Relaxed structures: R-3m Ba3As2O8(01-15) on R-3m Sr3V2O8(01-15)

1 cell of Ba3As2O8(01-15) on 1 of Sr3V2O8(01-15), with [2-1-10] along [2-1-10]; the film is strained by −3.0% and −3.9% in the plane and +2.8% along its normal. The learned potential PET-MAD placed the film on the substrate, for up to three pairs of terminations. DFT then relaxed up to 6 Å on each side of the interface, with the rest of the substrate held and the rest of the film rigid, and the same atoms of each slab alone.

The interface (12 As, 18 Ba, 96 O, 18 Sr and 12 V atoms), relaxed in r2SCAN+rVV10:
156
Lattice="5.5787 0 0 -2.7894 10.4826 0 0 0 51.2" pbc="T T F"
O -0.013 1.2 6.849
O 1.436 4.279 7.165
O 4.142 4.297 7.162
O 2.77 8.901 7.489
Sr 2.799 2.402 8.033
V 0.001 4.619 7.976
Sr 2.789 6.345 7.976
V -0.002 0.079 8.052
Sr 0.006 8.785 8.238
O 0.014 6.346 8.252
O 1.433 0.365 8.99
O 4.162 0.375 9.014
O -0.008 3.799 9.482
O 2.785 5.167 10.036
O -1.394 8.023 10.116
O 1.366 8.046 10.143
O 2.784 2.382 10.585
Sr 0.001 1.986 11.078
Sr -0.003 6.054 11.076
V 2.787 8.283 11.063
V 2.788 3.981 11.241
Sr -0.002 10.318 11.218
O 2.801 9.907 11.624
O 1.394 4.191 12.207
O 4.185 4.191 12.207
O 2.789 7.207 12.362
O 0 8.746 13.03
O 1.394 1.278 13.185
O 4.185 1.278 13.185
O 0 6.046 13.753
V 2.789 1.523 14.15
Sr 2.789 5.664 14.213
Sr 2.789 9.832 14.243
Sr 0 3.517 14.273
V 0 7.658 14.335
O 2.789 3.135 14.732
O -1.395 7.902 15.3
O 1.395 7.902 15.3
O 2.789 0.435 15.455
O 0 1.974 16.124
O 1.395 4.99 16.278
O 4.183 4.99 16.278
O 2.789 9.757 16.846
V 0 5.234 17.243
Sr 2.789 3.06 17.336
Sr 0 9.375 17.306
V 0 0.887 17.429
Sr 2.789 7.229 17.366
O 0 6.846 17.826
O 1.395 1.131 18.394
O 4.183 1.131 18.394
O 0 4.146 18.548
O 2.789 5.685 19.217
O -1.362 8.697 19.379
O 1.431 8.715 19.361
O 2.726 2.997 19.941
V 2.821 8.953 20.331
Sr 2.796 0.456 20.442
Sr 0.025 2.619 20.406
Sr 0.059 6.761 20.419
V 2.815 4.604 20.524
O 0.069 0.079 20.916
O 4.259 4.796 21.421
O 1.464 4.89 21.533
O 2.806 7.866 21.629
O 4.081 1.919 22.348
O 0.15 9.413 22.298
O 1.283 1.986 22.604
O -0.047 6.708 23.016
V 2.776 2.24 23.403
Sr 5.394 -0.001 23.492
Sr 2.793 6.379 23.516
Sr 0.005 4.173 23.59
V -0.017 8.321 23.585
O 2.858 3.861 23.94
O -1.439 8.621 24.48
O 1.343 8.53 24.597
O 2.955 1.227 24.745
O 0.047 2.73 25.59
O -1.367 5.71 25.597
O 1.361 5.672 25.578
O 0.014 0.021 26.106
As 0.006 5.876 26.566
Ba 2.802 3.688 26.698
Ba -0.003 10.051 26.657
As 0.013 1.563 26.804
Ba 2.795 7.842 26.836
O 0.015 7.432 27.229
O 1.369 1.706 27.803
O 4.231 1.714 27.793
O 0.001 4.778 27.84
O 2.792 6.276 28.907
O -1.422 9.315 28.936
O 1.431 9.32 28.936
O 2.797 3.594 29.491
Ba 0.007 3.213 29.907
As 2.795 9.51 29.913
Ba 0.007 7.326 30.034
Ba 2.796 0.969 30.116
As 2.795 5.149 30.157
O 0.006 0.594 30.547
O -1.412 5.324 31.126
O 1.422 5.32 31.126
O 2.794 8.415 31.188
O 1.423 2.455 32.221
O 4.166 2.455 32.222
O 0.003 9.848 32.163
O 0.007 7.227 32.81
As 2.794 2.642 33.198
Ba 2.795 6.835 33.234
Ba 0.006 0.471 33.334
Ba 0.006 4.588 33.431
As 0.005 8.783 33.47
O 2.794 4.198 33.856
O -1.367 8.967 34.445
O 1.377 8.97 34.445
O 2.794 1.579 34.507
O 0.003 3.012 35.481
O -1.367 6.101 35.54
O 1.377 6.102 35.541
O 0.007 0.391 36.129
As 0.005 6.288 36.517
Ba 0.005 10.481 36.553
Ba 2.795 4.118 36.653
Ba 2.795 8.235 36.75
As 0.005 1.947 36.788
O 0.004 7.845 37.175
O 1.377 2.134 37.764
O 4.211 2.131 37.764
O 0.005 5.225 37.826
O 2.792 6.658 38.8
O -1.413 9.749 38.86
O 1.423 9.748 38.859
O 2.795 3.992 39.442
Ba 0.005 3.598 39.826
As 2.794 9.902 39.839
Ba 0.005 7.776 39.999
Ba 2.796 1.365 40.125
As 2.794 5.563 40.075
O 0.004 0.96 40.552
O -1.412 5.753 41.04
O 1.421 5.753 41.039
O 2.791 8.731 41.048
O -0.008 10.125 42.013
O 1.417 2.946 42.204
O 4.172 2.937 42.213
O 0.007 7.517 42.879
As 2.792 3.102 43.204
Ba 0.004 4.973 43.176
Ba 2.794 7.342 43.19
Ba 0.017 0.841 43.37
As 0.003 9.164 43.411
O 2.797 4.7 43.833
O 2.778 1.897 44.345
O -1.42 9.311 44.27
O 1.431 9.323 44.26

The strained slab of R-3m Ba3As2O8(01-15) alone (12 As, 18 Ba and 48 O atoms), relaxed in r2SCAN+rVV10:
78
Lattice="5.5787 0 0 -2.7894 10.4826 0 0 0 32" pbc="T T F"
O 0.291 2.652 6.646
O 1.391 5.822 6.69
O -1.451 5.728 6.8
O 2.813 10.375 7.202
As -0.003 5.927 7.599
Ba 2.665 3.773 7.678
As 0.058 1.494 7.808
Ba 2.787 7.742 7.838
Ba 0.016 10.12 7.83
O -0.025 7.566 8.153
O 4.199 1.725 8.692
O 1.361 1.613 8.908
O 0.11 4.944 8.98
O 2.812 6.349 9.977
O -1.405 9.326 9.988
O 1.431 9.347 9.971
O 2.799 3.638 10.475
Ba 0.001 3.238 10.896
As 2.8 9.524 10.946
Ba 0.01 7.314 11.026
Ba 2.795 1.005 11.197
As 2.796 5.178 11.185
O 0 0.61 11.579
O -1.412 5.337 12.158
O 1.422 5.333 12.157
O 2.794 8.428 12.219
O 0.003 9.861 13.194
O 1.423 2.468 13.253
O 4.166 2.468 13.254
O 0.007 7.24 13.841
As 2.794 2.655 14.23
Ba 2.795 6.848 14.266
Ba 0.006 0.484 14.366
Ba 0.006 4.601 14.462
As 0.005 8.796 14.501
O 2.794 4.211 14.888
O 2.794 1.592 15.538
O -1.367 8.98 15.476
O 1.377 8.983 15.477
O 0.003 3.025 16.513
O -1.366 6.114 16.572
O 1.377 6.115 16.573
O 0.007 0.404 17.16
As 0.005 6.302 17.549
Ba 2.795 0.012 17.584
Ba 2.795 4.131 17.684
As 0.005 1.96 17.82
Ba 2.795 8.248 17.781
O 0.004 7.858 18.206
O 1.377 2.147 18.796
O 4.211 2.144 18.795
O 0.005 5.238 18.857
O 2.792 6.671 19.832
O -1.412 9.762 19.892
O 1.423 9.761 19.891
O 2.795 4.005 20.474
Ba 0.005 3.611 20.857
As 2.794 9.915 20.87
Ba 0.005 7.789 21.03
As 2.794 5.576 21.106
Ba 2.796 1.378 21.157
O 0.004 0.973 21.584
O -1.412 5.766 22.071
O 1.421 5.766 22.07
O 2.791 8.745 22.08
O -0.008 10.138 23.044
O 1.417 2.959 23.235
O 4.172 2.95 23.245
O 0.007 7.53 23.911
As 2.792 3.115 24.235
Ba 0.004 4.986 24.208
Ba 2.794 7.355 24.221
Ba 0.017 0.854 24.402
As 0.003 9.177 24.442
O 2.797 4.713 24.864
O -1.42 9.324 25.302
O 1.431 9.336 25.291
O 2.778 1.91 25.377
